Relaxed structures: I4/mmm WSi2(001) on Fd-3m Bi2Ru2O7(100)

5 cells of WSi2(001) on 1 of Bi2Ru2O7(100), with [2-10] along [011]; the film is strained by +1.3% and +1.3% in the plane and −0.3% along its normal. The learned potential PET-MAD placed the film on the substrate, for up to three pairs of terminations. DFT then relaxed up to 6 Å on each side of the interface, with the rest of the substrate held and the rest of the film rigid, and the same atoms of each slab alone.

The interface (10 Bi, 35 O, 10 Ru, 30 Si and 15 W atoms), relaxed in r2SCAN+rVV10:
100
Lattice="7.2593 0 0 0 7.2593 0 0 0 38.4" pbc="T T F"
Bi 3.627 1.239 6.954
Ru 7.256 5.698 7.174
O 3.633 3.268 7.442
O 0.001 3.842 7.541
O 1.637 1.465 7.983
O 5.625 1.46 7.983
O 1.572 5.961 8.01
O 5.676 5.96 8
O 3.63 0.117 8.765
Bi 1.819 3.443 8.902
Bi 5.441 3.436 8.897
Ru 1.823 0.017 9.417
Ru 5.439 0.013 9.414
O 0 7.242 10.159
O 0.003 3.594 10.342
O 2.109 1.552 10.6
O 5.155 1.553 10.6
O 2.139 5.89 10.708
O 5.121 5.892 10.706
O 3.63 3.64 11.262
Bi 0 1.887 11.826
Bi 0.002 5.422 11.778
Ru 3.632 1.873 11.874
Ru 3.632 5.422 11.864
O 3.63 0 12.67
O 0 0 13.144
O 2.15 2.15 13.144
O 5.109 2.15 13.144
O 2.15 5.109 13.144
O 5.109 5.109 13.144
O 0 3.63 13.618
Ru 1.854 3.635 14.404
Ru 5.414 3.614 14.407
Bi 1.871 7.183 14.421
Bi 5.433 7.178 14.468
O 3.64 3.526 15.101
O 5.975 2.189 15.52
O 5.918 5.117 15.548
O 1.469 5.207 15.588
O 1.628 2.052 15.697
O 7.181 0.024 16.074
O 3.67 0.046 16.443
Ru 7.243 1.825 16.818
Ru 0.019 5.502 16.837
Bi 3.29 1.993 17.227
O 0.217 3.657 17.346
Bi 3.589 5.593 17.814
O 1.423 1.438 18.217
O 5.84 1.769 18.191
O 5.805 5.524 18.219
O 1.222 5.973 18.267
Bi 6.416 3.58 19.224
O 3.4 6.89 19.554
O 4.233 3.804 19.679
Ru 1.059 0.102 19.802
Si 6.368 0.759 21.095
Si 1.638 2.086 21.218
Si 3.076 6.79 21.18
Si 4.381 3.835 21.311
Si 0.265 5.536 21.267
W 6.739 3.098 22.396
W 3.871 1.617 22.547
W 5.275 6.024 22.535
W 2.343 4.558 22.555
W 0.97 0.194 22.688
Si 6.048 0.923 23.763
Si 1.689 2.364 23.779
Si 4.569 3.833 23.797
Si 0.174 5.274 23.79
Si 3.114 6.713 23.815
Si 3.834 1.635 25.112
Si 6.749 3.082 25.104
Si 2.381 4.554 25.119
Si 5.296 6.016 25.115
Si 0.934 0.195 25.166
W 6.018 0.919 26.408
W 1.662 2.371 26.408
W 4.566 3.823 26.408
W 0.21 5.275 26.408
W 3.114 6.727 26.408
Si 0.936 0.192 27.685
Si 3.84 1.644 27.685
Si 6.744 3.096 27.685
Si 2.388 4.548 27.685
Si 5.292 5.999 27.685
Si 6.019 0.917 28.981
Si 1.663 2.369 28.981
Si 4.567 3.821 28.981
Si 0.212 5.272 28.981
Si 3.115 6.724 28.981
W 0.937 0.192 30.237
W 3.84 1.644 30.237
W 6.744 3.096 30.237
W 2.389 4.548 30.237
W 5.292 6 30.237
Si 6.02 0.917 31.48
Si 1.664 2.369 31.48
Si 4.568 3.821 31.48
Si 0.212 5.273 31.48
Si 3.116 6.725 31.48

The strained slab of I4/mmm WSi2(001) alone (30 Si and 15 W atoms), relaxed in r2SCAN+rVV10:
45
Lattice="7.2593 0 0 0 7.2593 0 0 0 24" pbc="T T F"
Si 6.018 0.852 6.94
Si 1.663 2.304 6.94
Si 4.566 3.756 6.94
Si 0.211 5.208 6.94
Si 3.115 6.66 6.94
W 0.937 0.126 8.141
W 3.84 1.578 8.141
W 6.744 3.03 8.141
W 2.389 4.482 8.141
W 5.292 5.934 8.141
Si 6.018 0.852 9.422
Si 1.663 2.304 9.422
Si 4.566 3.756 9.422
Si 0.211 5.208 9.422
Si 3.114 6.66 9.422
Si 0.936 0.127 10.715
Si 3.84 1.579 10.715
Si 6.744 3.03 10.715
Si 2.388 4.482 10.715
Si 5.292 5.934 10.715
W 6.018 0.853 12.001
W 1.662 2.305 12.001
W 4.566 3.757 12.001
W 0.21 5.208 12.001
W 3.114 6.66 12.001
Si 0.936 0.125 13.278
Si 3.84 1.577 13.278
Si 6.744 3.029 13.278
Si 2.388 4.481 13.278
Si 5.292 5.933 13.278
Si 6.019 0.851 14.575
Si 1.663 2.302 14.575
Si 4.567 3.754 14.575
Si 0.211 5.206 14.575
Si 3.115 6.658 14.575
W 0.936 0.126 15.831
W 3.84 1.578 15.831
W 6.744 3.03 15.831
W 2.388 4.481 15.831
W 5.292 5.933 15.831
Si 6.02 0.851 17.073
Si 1.664 2.303 17.073
Si 4.568 3.754 17.073
Si 0.212 5.206 17.073
Si 3.116 6.658 17.073
